Relaxed surfaces of GdNi2Sn (Pmma)

Miller indices refer to the conventional cell with roughly a = 5.2 Å, b = 4.1 Å, c = 7.0 Å. A slab's termination, or an adsorbate's site, needn't be the most stable one. Unless it was free, the lattice is the bulk crystal's, which may come from another functional.

A (001) slab (4 Gd, 8 Ni and 4 Sn atoms, net moment 28.4 μB), relaxed in RPBE:
16
Lattice="4.0966 0 0 0 5.2933 0 0 0 27.2454" pbc="T T F"
Sn 2.048 1.323 7.675
Gd 0 3.97 8.184
Ni 0 1.323 9.339
Ni 2.048 0.001 10.074
Ni 2.048 2.646 10.074
Ni 0 3.97 10.867
Gd 0 1.323 12.021
Sn 2.048 3.97 12.46
Sn 2.048 1.323 14.785
Gd 0 3.97 15.225
Ni 0 1.323 16.378
Ni 2.048 2.648 17.171
Ni 2.048 5.292 17.171
Ni 0 3.97 17.906
Gd 0 1.323 19.061
Sn 2.048 3.97 19.57

A (001) slab with H added as an adsorbate (8 Gd, 1 H, 16 Ni and 8 Sn atoms, net moment 56.7 μB), relaxed in RPBE with the first 20 atoms held:
33
Lattice="4.0966 5.2933 0 -4.0966 5.2933 0 0 0 27.2454" pbc="T T F"
Sn -2.048 6.617 6.425
Sn 2.048 6.617 6.425
Gd 0 3.97 6.934
Gd 0 9.263 6.934
Ni 0 1.323 8.089
Ni 0 6.617 8.089
Ni -2.048 2.646 8.824
Ni 2.048 2.646 8.824
Ni -2.048 5.294 8.824
Ni 2.048 5.294 8.824
Ni 0 3.97 9.617
Ni 0 9.263 9.617
Gd 0 1.323 10.771
Gd 0 6.617 10.771
Sn -2.048 3.97 11.21
Sn 2.048 3.97 11.21
Sn -2.048 6.617 13.535
Sn 2.048 6.617 13.535
Gd 0 3.97 13.975
Gd 0 9.263 13.975
Ni 0.002 1.332 15.13
Ni -0.002 6.625 15.13
Ni 2.048 2.665 15.863
Ni 2.048 5.247 15.877
Ni -2.048 5.317 15.94
Ni 2.048 7.938 15.925
Ni 0.02 3.948 16.682
Ni -0.02 9.242 16.682
Gd -0.117 1.288 17.843
Gd 0.117 6.582 17.843
Sn -2.048 4.016 18.306
Sn 2.048 3.798 18.351
H 2.048 5.744 18.965

A (001) slab with N added as an adsorbate (8 Gd, 1 N, 16 Ni and 8 Sn atoms, net moment 56.6 μB), relaxed in RPBE with the first 20 atoms held:
33
Lattice="4.0966 5.2933 0 -4.0966 5.2933 0 0 0 27.2454" pbc="T T F"
Sn -2.048 6.617 6.425
Sn 2.048 6.617 6.425
Gd 0 3.97 6.934
Gd 0 9.263 6.934
Ni 0 1.323 8.089
Ni 0 6.617 8.089
Ni -2.048 2.646 8.824
Ni 2.048 2.646 8.824
Ni -2.048 5.294 8.824
Ni 2.048 5.294 8.824
Ni 0 3.97 9.617
Ni 0 9.263 9.617
Gd 0 1.323 10.771
Gd 0 6.617 10.771
Sn -2.048 3.97 11.21
Sn 2.048 3.97 11.21
Sn -2.048 6.617 13.535
Sn 2.048 6.617 13.535
Gd 0 3.97 13.975
Gd 0 9.263 13.975
Ni -0.006 1.316 15.179
Ni 0.006 6.61 15.179
Ni 2.048 2.661 15.847
Ni 2.048 5.222 15.865
Ni -2.048 5.3 15.87
Ni 2.048 7.933 15.896
Ni 0.014 3.921 16.64
Ni -0.014 9.215 16.64
Gd -0.166 1.276 18.044
Gd 0.166 6.57 18.044
Sn -2.048 4.095 18.219
Sn 2.048 3.815 18.373
N 2.048 5.885 18.874
